Relaxed structures: amorphous SiO2/HfO2 with an oxide layer of 75% Ta and 25% Rb

Each slab has the added oxide between SiO2 below and HfO2 above. Learned potentials melted, quenched and relaxed it. DFT then relaxed only its middle, for up to 12 steps.

A slab (Hf24O112Rb2Si24Ta6), relaxed in r2SCAN:
168
Lattice="10.5 0 0 0 10.5 0 0 0 30" pbc="T T F"
O 3.78 10.468 5.274
O 1.109 0.936 5.353
O 6.567 9.819 5.533
O 9.047 0.356 5.563
O 8.426 7.992 5.691
Si 2.573 0.771 6.034
Si 8.095 9.594 6.065
Si 10.237 1.318 6.188
O 10.096 2.97 6.198
O 6.473 6.124 6.19
Si 5.128 10.182 6.198
O 3.135 2.263 6.372
O 8.878 5.301 6.437
Si 7.968 6.648 6.547
O 5.051 3.951 6.717
O 5.435 1.147 6.88
O 4.681 8.892 7.083
Si 4.541 2.48 7.168
Si 9.962 4.317 7.16
Si 5.628 5.337 7.34
O 0.673 5.413 7.439
O 2.347 10.496 7.469
O 10.433 0.871 7.742
O 8.275 9.634 7.678
O 4.578 6.407 7.948
O 2.32 7.533 7.858
O 7.896 7.128 8.116
Si 3.906 7.888 8.097
Si 0.96 6.769 8.333
O 10.276 7.886 8.321
O 6.603 4.826 8.539
Si 1.273 0.52 8.573
O 9.624 3.639 8.607
Si 8.754 8.41 8.63
O 4.354 2.448 8.775
O 1.774 2.011 8.944
O 2.783 4.428 9.427
O 4.152 8.605 9.546
Si 3.001 2.831 9.567
O 1.15 6.375 9.903
O 1.13 10.181 9.943
Si 6.894 5.051 10.099
O 8.321 8.906 10.08
Si 9.438 3.505 10.204
O 8.431 4.737 10.546
Si 2.394 5.55 10.532
O 6.622 6.583 10.527
O 3.68 6.452 10.777
O 8.751 2.171 10.851
O 0.362 3.529 10.93
O 5.914 4.101 11.014
Si 3.904 8.014 11.038
O 2.877 2.538 11.161
Si 1.164 9.627 11.48
O 2.522 8.683 11.61
Si 8.562 9.206 11.647
O 10.169 9.063 11.755
Si 1.671 3.385 11.883
O 2.11 4.933 11.995
Si 6.506 7.076 12.064
O 5.18 8.055 12.054
O 7.95 0.139 12.151
Si 8.326 1.73 12.371
O 7.78 8.018 12.473
Si 6.119 4.077 12.637
O 1.445 0.032 12.813
O 7.198 2.835 12.907
O 6.569 5.677 12.964
O 1.334 2.766 13.252
O 4.791 3.797 13.512
O 9.453 1.71 13.551
O 0.93 7.811 13.789
Ta 1.951 9.123 14.313
Ta 0.691 1.517 14.462
O 3.62 8.127 14.456
O 2.613 0.871 14.943
Si 4.211 3.98 15.046
Rb 9.342 6.591 15.222
O 0.356 10.168 15.176
O 2.66 3.569 15.432
O 4.375 5.555 15.428
O 0.607 2.492 16.001
O 4.966 2.878 15.981
Ta 3.319 7.059 16.029
O 1.964 8.516 16.232
Rb 7.434 1.757 16.314
O 1.76 5.866 16.397
Ta 3.196 1.757 16.556
Ta 1.198 4.223 17.124
O 9.816 4.266 17.223
O 4.557 0.711 17.283
Hf 0.597 9.726 17.267
O 4.38 7.575 17.374
O 9.545 0.383 17.499
O 1.983 0.703 17.59
O 10.023 7.867 17.64
O 2.79 3.275 18.003
O 0.86 5.044 18.915
O 8.173 2.4 19.064
O 0.242 2.381 19.221
O 5.691 5.778 19.2
O 3.174 5.897 19.197
O 8.636 6.014 19.226
O 3.115 9.248 19.177
O 5.647 9.305 19.203
Hf 4.394 0.386 19.274
O 5.269 2.385 19.272
Hf 9.46 4.068 19.333
O 8.363 9.343 19.282
O 0.388 9.494 19.335
Hf 9.413 0.75 19.448
Ta 9.447 7.779 19.429
Hf 4.333 4.211 19.457
Hf 4.301 7.585 19.483
O 2.775 0.811 20.562
Hf 6.792 2.386 20.674
Hf 1.713 5.777 20.655
Hf 6.987 5.884 20.731
Hf 1.802 9.434 20.726
Hf 1.501 2.37 20.757
O 2.812 3.954 20.794
O 7.982 4.116 20.844
Hf 6.902 9.385 20.763
O 7.952 0.681 20.93
O 0.225 7.413 20.879
O 2.754 7.592 20.977
O 8.034 7.642 20.993
O 5.45 0.557 21.132
O 0.247 0.658 21.198
O 5.469 4.141 21.182
O 0.197 4.152 21.158
O 5.502 7.584 21.171
O 1.355 2.354 22.816
O 6.608 2.354 22.822
O 1.359 5.85 22.814
O 6.608 5.855 22.822
O 1.357 9.351 22.816
O 6.611 9.351 22.82
O 4.083 2.356 23.018
O 9.329 2.355 23.009
O 4.081 5.857 23.016
O 9.331 5.857 23.009
O 4.08 9.358 23.018
O 9.332 9.355 23.01
Hf 5.197 0.607 23.309
Hf 10.446 0.607 23.298
Hf 5.197 4.108 23.306
Hf 10.445 4.106 23.296
Hf 5.195 7.608 23.308
Hf 10.447 7.606 23.297
Hf 2.61 2.355 24.402
Hf 7.862 2.353 24.404
Hf 2.609 5.853 24.402
Hf 7.864 5.856 24.403
Hf 2.607 9.354 24.403
Hf 7.865 9.352 24.404
O 1.317 0.605 24.771
O 3.756 0.606 24.833
O 6.571 0.605 24.778
O 9.012 0.604 24.825
O 1.316 4.106 24.77
O 3.757 4.106 24.83
O 6.569 4.108 24.779
O 9.01 4.106 24.822
O 1.315 7.605 24.771
O 3.755 7.606 24.831
O 6.569 7.61 24.778
O 9.012 7.604 24.827

A slab (Hf24O112Rb2Si24Ta6), relaxed in r2SCAN:
168
Lattice="10.5 0 0 0 10.5 0 0 0 30" pbc="T T F"
O 0.8 4.905 5.407
O 2.121 7.28 5.391
O 3.674 9.359 5.696
O 4.831 1.484 5.8
O 0.813 2.128 5.752
O 10.127 7.461 5.762
O 3.021 3.514 5.868
Si 0.868 6.426 5.974
O 6.137 9.443 6.031
Si 1.425 3.586 6.155
O 0.05 10.174 6.165
Si 4.831 10.38 6.274
Si 3.241 7.932 6.363
O 5.405 4.219 6.541
O 4.287 6.705 6.547
Si 4.372 2.923 6.556
Si 9.913 8.779 6.715
O 6.742 6.724 6.784
Si 0.687 0.964 6.902
O 8.355 8.876 6.945
Si 6.857 8.357 7.027
Si 5.452 5.758 7.154
O 2.126 0.716 7.645
O 1.055 6.288 7.593
O 1.073 3.748 7.731
O 2.691 8.242 7.88
O 4.603 10.493 7.867
O 10.264 1.556 8.126
O 4.023 2.496 8.099
O 0.096 8.623 8.178
Si 3.498 0.993 8.497
Si 1.317 7.613 8.483
O 6.269 8.581 8.513
O 5.309 5.519 8.761
Si 0.381 2.865 8.885
O 6.947 0.525 9.605
O 9.743 3.67 9.715
O 6.203 3.139 9.757
Si 6.78 9.394 9.788
O 1.524 2.547 9.999
O 3.562 0.712 10.075
Si 5.691 4.666 10.063
O 1.283 7.316 10.078
O 8.181 8.714 10.248
Si 6.792 1.853 10.534
O 6.827 5.507 10.826
O 4.402 4.568 10.995
O 5.751 9.132 11.016
O 1.767 9.64 11.047
O 8.164 2.289 11.236
Si 9.311 3.405 11.267
Si 1.109 8.225 11.421
Si 2.904 0.187 11.468
Si 1.536 2.728 11.629
O 5.896 1.41 11.846
Si 8.515 8.531 11.826
O 10.111 8.525 11.926
O 8.954 4.765 12.031
O 0.003 2.73 12.119
O 2.22 4.087 12.137
O 2.274 1.449 12.243
Si 7.585 5.61 12.252
Si 3.745 4.523 12.458
O 7.969 7.162 12.511
O 3.925 10.05 12.533
O 7.761 9.744 12.621
Ta 5.836 10.206 12.596
O 1.813 7.554 12.682
O 3.804 5.992 13.178
O 4.473 3.507 13.465
O 6.74 5.012 13.467
Si 2.527 6.733 13.855
O 1.583 5.56 14.44
O 5.767 9.905 14.481
Ta 5.764 3.986 14.838
O 6.754 2.573 15.062
O 2.888 7.699 15.109
O 1.829 2.645 15.517
Rb 9.241 1.599 15.697
O 9.857 4.378 15.837
Ta 1.103 4.456 15.939
O 6.307 5.363 16.132
Rb 9.105 7.356 16.119
O 4.246 3.67 16.192
O 6.105 7.937 16.29
Ta 5.628 9.848 16.334
O 4.388 0.962 16.36
Ta 3.178 2.299 16.871
Si 5.7 6.566 17.01
Ta 2.422 7.892 16.982
O 1.085 9.146 16.997
O 7.296 10.329 16.962
O 1.327 6.236 17.066
O 3.991 9.168 17.239
O 4.124 6.378 17.411
O 1.448 3.661 17.714
O 2.494 0.713 18.547
O 6.34 6.262 18.53
O 9.545 0.818 18.714
O 3.629 2.959 18.654
O 9.409 6.136 18.776
O 9.38 8.843 18.786
O 5.795 0.796 18.895
O 9.399 3.605 18.906
O 6.159 3.7 18.934
O 5.986 8.883 18.903
Hf 4.419 4.869 19.038
O 2.429 8.362 18.98
Hf 0.646 10.038 19.029
Hf 0.574 4.948 19.085
Hf 7.73 10.216 19.051
Hf 4.2 10.048 19.242
Hf 7.828 4.864 19.313
O 2.532 5.42 19.406
Hf 2.548 2.232 20.324
Hf 9.554 2.194 20.33
O 0.832 1.1 20.449
Hf 5.905 2.239 20.357
Hf 6.105 7.572 20.405
Hf 9.481 7.56 20.359
O 7.734 1.177 20.473
O 4.526 6.302 20.495
Hf 2.586 7.137 20.54
O 0.662 6.407 20.613
O 4.113 1.042 20.708
O 0.806 3.625 20.704
O 7.74 6.361 20.692
O 4.226 8.806 20.848
O 7.757 8.945 20.815
O 0.613 8.974 20.78
O 7.781 3.642 20.9
O 4.269 3.656 20.857
O 2.5 2.502 22.486
O 5.997 2.504 22.488
O 9.499 2.499 22.49
O 9.498 7.748 22.501
O 2.499 7.75 22.502
O 5.997 7.752 22.502
O 2.499 5.029 22.687
O 6.004 5.029 22.692
O 9.501 5.026 22.688
O 2.5 10.277 22.689
O 6.002 10.277 22.692
O 9.5 10.271 22.694
Hf 0.75 3.914 22.972
Hf 4.25 3.917 22.972
Hf 7.752 3.914 22.975
Hf 0.751 9.162 22.985
Hf 4.25 9.164 22.985
Hf 7.749 9.162 22.988
Hf 9.501 1.248 24.074
Hf 2.501 1.253 24.071
Hf 6 1.252 24.073
Hf 2.5 6.495 24.081
Hf 6.002 6.497 24.083
Hf 9.502 6.495 24.081
O 0.753 2.543 24.443
O 4.246 2.545 24.443
O 7.746 2.541 24.445
O 0.751 0.104 24.504
O 4.25 0.105 24.502
O 7.75 0.103 24.507
O 0.749 5.348 24.503
O 4.25 5.349 24.501
O 7.755 5.348 24.506
O 0.75 7.79 24.457
O 4.249 7.79 24.457
O 7.745 7.788 24.459

A slab (Hf24O112Rb2Si24Ta6), relaxed in r2SCAN:
168
Lattice="10.5 0 0 0 10.5 0 0 0 30" pbc="T T F"
O 8.537 1.519 5.435
O 7.318 6.586 5.537
O 7.627 9.33 5.471
O 8.149 4.062 5.71
O 9.685 7.836 5.667
O 0.241 3.421 5.778
O 1.026 5.926 5.941
Si 9.214 2.897 6.094
O 5.529 4.662 6.082
Si 8.112 7.9 6.101
Si 7.677 0.293 6.166
O 2.837 4.144 6.329
Si 7.079 5.138 6.271
Si 0.442 7.311 6.52
O 6.146 0.677 6.599
Si 1.261 4.443 6.579
O 1.574 8.473 6.786
Si 4.309 4.074 7.008
O 4.557 2.524 7.32
O 8.451 0.153 7.583
O 9.367 2.627 7.692
O 7.882 7.853 7.722
Si 5.653 1.527 7.919
O 7.405 5.312 7.863
O 10.353 6.924 7.971
O 3.285 7.091 8.083
O 0.984 4.418 8.199
Si 2.449 8.462 8.169
O 4.376 4.827 8.442
Si 8.473 1.536 8.452
O 7.002 2.208 8.522
O 3.362 9.729 8.517
Si 7.291 6.694 8.711
O 5.745 7.101 8.86
Si 4.351 6.326 9.018
O 5.166 0.8 9.227
O 1.436 8.321 9.415
Si 0.166 7.338 9.526
Si 0.906 4.415 9.822
Si 4.058 10.341 9.863
O 8.744 1.305 10.012
O 10.299 3.324 10.211
O 7.759 6.181 10.18
O 0.49 5.927 10.266
O 9.555 8.18 10.332
O 3.932 6.346 10.555
O 3.067 0.851 10.655
O 0.517 0.744 10.751
O 2.212 3.991 10.754
Si 9.924 1.915 10.919
O 4.817 9.379 10.886
Rb 5.611 3.038 11.088
O 7.471 9.4 11.474
Si 1.829 0.306 11.565
Si 8.804 8.562 11.734
Si 7.619 5.944 11.797
O 2.142 9.222 11.776
Si 4.386 6.292 12.093
O 5.983 5.862 12.153
O 8.407 4.616 12.291
O 9.545 2.312 12.44
Si 2.252 4.101 12.41
O 8.363 7.176 12.476
Ta 5.846 9.849 12.537
O 6.14 1.054 12.691
O 0.693 4.355 12.829
O 3.339 5.269 12.774
O 9.861 9.237 12.775
O 4.071 7.639 12.91
O 1.632 0.933 13.011
Si 9.633 3.818 13.101
Si 2.946 8.842 13.15
O 3.009 2.921 13.247
O 3.994 10.02 13.524
O 6.648 8.858 13.997
O 1.791 8.457 14.215
Ta 2.418 1.676 14.631
Ta 10.388 9.152 14.602
O 9.399 3.859 14.674
O 9.412 7.608 15.117
O 0.97 0.389 15.207
O 8.903 10.081 15.333
O 1.468 2.989 15.465
Rb 3.513 6.62 15.745
Ta 7.304 8.7 15.773
O 3.851 1.111 15.857
O 6.635 7.011 16.258
O 5.983 9.926 16.399
Hf 10.316 3.996 16.47
O 0.855 5.673 16.515
O 0.466 8.993 16.739
Si 4.536 0.001 16.874
Ta 0.277 0.487 17.027
O 9.465 1.889 16.996
O 8.827 5.426 16.985
Hf 10.065 7.086 17.022
O 3.536 9.269 17.173
O 8.317 8.639 17.466
O 1.682 1.434 17.622
Hf 6.907 5.411 17.767
O 4.86 5.002 17.925
O 4.81 0.682 18.391
O 7.379 3.573 18.452
O 10.315 3.655 18.62
O 2.211 6.909 18.729
O 10.121 0.11 18.905
Hf 8.721 2.282 18.935
O 2.693 3.801 18.89
O 4.677 7.324 18.91
O 9.964 7.508 18.991
Hf 3.183 8.687 19.09
Hf 3.19 1.893 19.227
Ta 3.534 5.503 19.221
Hf 8.625 9.171 19.346
O 2.487 0.036 19.41
O 7.542 0.633 19.414
O 7.245 6.4 19.386
Hf 5.795 0.242 20.373
Hf 0.655 3.781 20.456
Hf 0.668 6.973 20.506
Hf 5.886 7.269 20.478
O 7.001 8.953 20.483
Hf 0.858 0.059 20.582
O 1.719 2.002 20.63
O 1.942 5.392 20.649
O 1.769 8.685 20.656
O 4.523 9.102 20.737
O 4.539 1.782 20.764
O 9.619 2.191 20.8
O 4.558 5.612 20.819
O 9.893 5.42 20.962
O 9.79 9.102 20.995
O 0.447 0.242 22.574
O 5.692 0.251 22.551
O 0.447 3.735 22.573
O 5.695 3.74 22.552
O 0.446 7.24 22.576
O 5.693 7.244 22.555
O 3.163 0.243 22.754
O 8.42 0.24 22.758
O 3.166 3.742 22.756
O 8.42 3.737 22.76
O 3.163 7.244 22.752
O 8.42 7.241 22.763
Hf 4.283 1.993 23.035
Hf 4.282 5.494 23.036
Hf 4.28 8.995 23.033
Hf 9.538 1.989 23.055
Hf 9.535 5.489 23.057
Hf 9.536 8.991 23.057
Hf 6.943 0.242 24.139
Hf 6.943 3.738 24.141
Hf 6.943 7.242 24.142
Hf 1.702 0.241 24.156
Hf 1.702 3.74 24.155
Hf 1.702 7.241 24.155
O 0.407 1.993 24.532
O 5.651 1.998 24.511
O 0.405 5.49 24.532
O 5.65 5.495 24.509
O 0.406 8.992 24.532
O 5.651 9 24.505
O 2.851 1.99 24.572
O 8.093 1.988 24.574
O 2.849 5.493 24.57
O 8.089 5.488 24.573
O 2.85 8.991 24.571
O 8.09 8.992 24.575

A slab (Hf24O112Rb2Si24Ta6), relaxed in r2SCAN:
168
Lattice="10.5 0 0 0 10.5 0 0 0 30" pbc="T T F"
O 0.289 7.352 5.421
O 8.168 8.371 5.42
O 7.539 0.433 5.58
O 8.546 5.795 5.629
O 2.95 8.216 5.626
O 5.524 9.154 5.551
O 7.878 3.098 5.955
Si 9.219 7.242 5.954
Si 7.068 9.426 6.022
O 3.415 0.221 6.282
O 9.895 1.526 6.349
O 10.325 4.081 6.327
Si 1.636 7.568 6.348
Si 4.06 9.236 6.281
Si 8.732 4.411 6.448
Si 8.265 1.59 6.457
O 1.94 2.366 6.475
Si 0.412 2.685 6.891
O 2.099 6.208 7.121
Si 2.875 1.327 7.326
O 1.203 8.597 7.538
O 9.375 7.399 7.572
O 7.112 9.356 7.654
O 4.313 8.902 7.832
O 7.849 1.303 8.036
O 4.19 2.051 7.972
O 8.316 4.594 7.992
Si 10.303 8.498 8.335
O 9.588 9.929 8.285
O 1.874 0.763 8.516
O 0.317 2.795 8.52
O 5.764 4.244 8.521
O 3.12 4.274 8.546
O 6.43 6.778 8.483
Si 2.657 5.803 8.595
Si 8.041 10.284 8.621
Si 6.994 5.218 8.816
Si 5.102 7.763 8.794
Si 4.426 3.384 8.874
O 3.954 6.67 9.051
Si 0.893 1.645 9.533
O 1.625 5.973 9.825
O 0.094 8.102 9.841
O 5.355 8.619 10.145
O 7.981 10.073 10.215
O 10.208 0.898 10.358
O 4.597 3.13 10.446
O 7.241 5.002 10.4
O 9.614 5.769 10.421
Si 0.394 6.695 10.57
O 1.773 2.244 10.755
O 4.343 0.571 10.917
Si 9.191 0.029 11.269
Si 4.881 9.584 11.341
Si 8.447 5.301 11.444
Si 4.587 2.035 11.608
O 0.657 7.045 12.118
O 10.037 9.426 12.074
O 3.691 8.831 12.179
O 9.074 4.075 12.3
O 6.148 9.902 12.28
O 8.365 0.847 12.398
Si 1.913 1.922 12.357
O 5.995 2.026 12.402
O 7.937 6.454 12.439
O 3.42 2.525 12.648
Rb 3.969 5.683 12.649
O 2.104 0.356 12.686
Si 6.839 0.722 12.915
Si 0.118 8.264 13.072
O 0.681 2.428 13.225
Si 2.81 9.579 13.367
O 1.512 8.715 13.835
Ta 9.908 3.754 14.026
O 1.166 4.876 14.023
O 9.488 7.963 14.153
Ta 7.831 6.757 14.379
O 6.723 8.48 14.366
O 6.674 0.656 14.524
O 6.158 5.847 14.474
O 3.859 9.892 14.556
O 8.554 2.556 14.654
O 9.033 5.297 14.671
Ta 5.511 9.242 15.478
O 3.663 5.162 15.573
Rb 10.182 0.117 15.669
Ta 6.967 2.271 15.801
Ta 1.829 4.976 15.77
O 0.265 3.538 15.957
O 4.764 7.692 16.069
O 6.653 4.009 16.297
O 5.2 1.705 16.383
Hf 5.528 5.727 16.426
O 7.583 6.867 16.358
O 1.2 6.582 16.459
O 6.54 9.499 17.078
O 7.916 1.656 17.224
O 9.751 8.213 17.174
O 2.063 4.029 17.521
Hf 7.729 8.122 17.928
Hf 0.156 3.314 18.019
O 4.582 4.328 18.095
Ta 0.343 7.115 18.137
Hf 4.582 2.225 18.2
O 10.262 1.458 18.334
O 10.08 5.347 18.294
O 6.136 6.63 18.325
O 2.947 1.133 18.404
O 2.269 6.546 18.817
O 8.804 9.88 18.854
O 6.072 1.196 19.108
Hf 8.384 1.418 19.143
Hf 2.957 4.569 19.315
O 8.917 3.396 19.449
O 9.145 7.281 19.474
O 0.855 8.455 19.646
O 1.294 3.307 19.766
O 6.868 8.514 19.981
O 3.766 2.913 20.088
Hf 2.216 1.517 20.203
Hf 9.263 5.279 20.223
Hf 5.781 6.832 20.23
O 4.316 8.447 20.182
Hf 5.705 10.18 20.37
Hf 2.541 7.612 20.461
Hf 9.559 9.218 20.485
O 3.903 5.911 20.74
O 0.441 0.252 20.837
O 7.387 5.714 20.85
O 7.67 0.33 20.887
O 3.896 0.401 20.899
O 0.551 5.818 20.886
O 2.252 1.891 22.482
O 5.748 1.888 22.48
O 9.252 1.886 22.48
O 2.244 7.139 22.476
O 5.751 7.137 22.478
O 9.254 7.136 22.478
O 2.25 4.613 22.671
O 5.752 4.611 22.672
O 9.251 4.608 22.667
O 2.252 9.865 22.672
O 5.751 9.861 22.67
O 9.251 9.86 22.669
Hf 0.502 0.481 22.963
Hf 4.002 0.481 22.964
Hf 7.502 0.478 22.962
Hf 0.5 5.73 22.96
Hf 4.001 5.729 22.959
Hf 7.503 5.728 22.96
Hf 2.25 3.145 24.064
Hf 5.751 3.143 24.063
Hf 9.251 3.144 24.062
Hf 2.249 8.393 24.06
Hf 5.75 8.394 24.06
Hf 9.251 8.393 24.061
O 0.501 1.853 24.435
O 4.002 1.854 24.437
O 7.5 1.852 24.432
O 0.5 7.102 24.434
O 3.997 7.103 24.427
O 7.503 7.102 24.43
O 0.499 4.295 24.489
O 4 4.295 24.489
O 7.502 4.294 24.49
O 0.5 9.544 24.49
O 4.001 9.543 24.489
O 7.5 9.543 24.489

A slab (Hf24O112Rb2Si24Ta6), relaxed in r2SCAN:
168
Lattice="10.5 0 0 0 10.5 0 0 0 30" pbc="T T F"
O 8.62 4.161 5.351
O 5.714 4.137 5.543
O 0.747 5.16 5.508
O 2.702 7.331 5.636
O 5.277 7.773 5.822
O 3.892 2.138 5.97
Si 7.195 4.681 6.021
O 7.341 6.293 5.96
O 3.81 9.864 6.148
Si 10.064 4.243 6.17
Si 2.022 5.938 6.225
O 3.202 4.806 6.259
Si 4.367 3.67 6.393
Si 3.845 8.242 6.39
O 0.061 2.708 6.519
O 7.486 8.92 6.608
Si 6.628 7.547 6.676
O 9.301 0.423 6.789
Si 3.911 0.792 6.928
Si 8.727 9.537 7.44
O 9.757 8.275 7.522
Si 9.943 1.676 7.643
O 7.202 4.192 7.559
O 9.688 4.899 7.621
O 1.394 6.51 7.608
O 2.667 0.768 7.939
O 5.21 1.019 7.924
O 4.679 3.568 7.982
O 3.847 7.892 7.994
O 6.277 7.185 8.243
Si 0.535 7.675 8.328
Si 8.517 4.153 8.478
O 8.979 2.593 8.595
O 1.433 8.998 8.572
O 0.371 0.977 8.775
Si 5.148 2.332 8.911
O 8.257 10.079 8.89
Si 1.675 0.043 8.976
Si 4.896 7.31 9.101
O 6.543 2.575 9.699
O 10.478 7.096 9.726
O 8.227 5.002 9.772
O 4.249 5.958 9.755
O 4.034 2.26 10.082
O 5.07 8.363 10.318
O 2.312 0.092 10.436
Si 8.419 9.967 10.547
O 1.805 5.76 10.998
O 9.989 10.023 11
Si 3.405 5.712 11.13
O 7.649 0.752 11.208
Si 7.031 2.249 11.228
Si 0.406 6.565 11.188
O 7.953 8.565 11.288
Si 8.344 4.966 11.366
Si 4.165 2.691 11.635
O 9.831 5.482 11.738
O 8.055 3.408 11.766
O 3.824 4.284 11.803
O 7.257 6.045 11.905
Si 4.654 8.319 11.894
Si 2.712 0.208 11.988
O 5.679 2.382 12.134
O 3.767 6.961 12.112
O 0.508 7.857 12.17
O 3.919 9.682 12.284
O 3.119 1.728 12.41
Si 0.108 9.429 12.397
Si 7.418 7.576 12.498
O 5.939 8.137 12.831
O 1.419 10.278 12.826
O 9.598 9.721 13.606
O 8.197 7.378 13.89
Rb 4.616 5.601 14.431
O 10.332 5.582 14.555
Rb 0.162 2.54 14.948
O 7.445 4.817 15.33
O 7.999 2.029 15.482
Ta 8.627 6.214 15.453
Ta 9.398 9.473 15.508
O 2.385 7.331 15.619
O 5.475 0.747 15.729
O 2.183 4.53 15.77
O 5.018 8.065 15.775
Ta 1.074 6.06 15.93
O 10.101 7.799 15.926
O 7.577 9.429 15.935
O 10.419 0.142 16.347
O 5.374 3.598 16.35
Ta 6.612 2.067 16.563
Ta 5.745 9.544 16.557
O 3.494 9.845 16.749
O 7.476 6.807 16.823
O 9.837 5.492 17.002
O 2.534 2.102 17.191
Hf 6.449 5.095 17.225
Hf 3.369 7.792 17.388
Hf 2.783 4.035 17.667
O 4.545 5.851 17.757
O 1.728 6.053 17.849
O 6.926 0.675 17.906
Ta 2.564 0.416 18.017
O 7.328 3.48 18.042
O 5.183 8.793 18.233
O 1.792 8.973 18.236
O 1.056 3.755 18.749
O 4.286 3.669 18.997
Hf 10.338 5.567 18.98
O 7.989 8.918 18.98
O 4.077 0.585 19.148
O 1.003 0.644 19.219
O 8.173 5.7 19.261
O 3.434 7.406 19.513
Hf 7.816 0.345 19.72
O 9.132 1.962 19.869
O 10.261 7.327 19.882
Hf 4.437 5.705 19.989
Hf 7.826 3.596 20.064
Hf 0.846 9.118 20.068
Hf 7.908 7.532 20.242
Hf 4.564 8.967 20.164
O 6.532 1.962 20.28
Hf 0.682 2.492 20.276
Hf 4.479 2.306 20.405
O 5.918 7.244 20.374
O 9.821 4.337 20.596
O 2.562 2.106 20.702
O 6.092 4.569 20.694
O 2.804 4.99 20.734
O 6.257 9.938 20.739
O 9.619 9.944 20.713
O 2.685 9.632 20.767
O 0.94 3.326 22.299
O 4.439 3.332 22.296
O 7.947 3.326 22.298
O 0.943 8.575 22.306
O 4.442 8.58 22.304
O 7.951 8.575 22.307
O 0.939 0.604 22.502
O 4.441 0.605 22.496
O 7.943 0.602 22.5
O 0.941 5.854 22.499
O 4.443 5.858 22.491
O 7.944 5.855 22.496
Hf 2.692 4.744 22.78
Hf 6.192 4.745 22.779
Hf 9.693 4.741 22.784
Hf 2.689 9.992 22.789
Hf 6.191 9.993 22.788
Hf 9.693 9.99 22.793
Hf 0.94 2.081 23.886
Hf 4.44 2.081 23.88
Hf 7.941 2.079 23.884
Hf 0.943 7.327 23.891
Hf 4.444 7.328 23.886
Hf 7.946 7.326 23.89
O 2.691 0.935 24.311
O 6.189 0.935 24.309
O 9.689 0.933 24.314
O 2.689 3.376 24.255
O 6.189 3.375 24.25
O 9.69 3.375 24.26
O 2.696 6.181 24.308
O 6.193 6.182 24.307
O 9.692 6.18 24.312
O 2.691 8.624 24.262
O 6.194 8.624 24.26
O 9.696 8.622 24.269
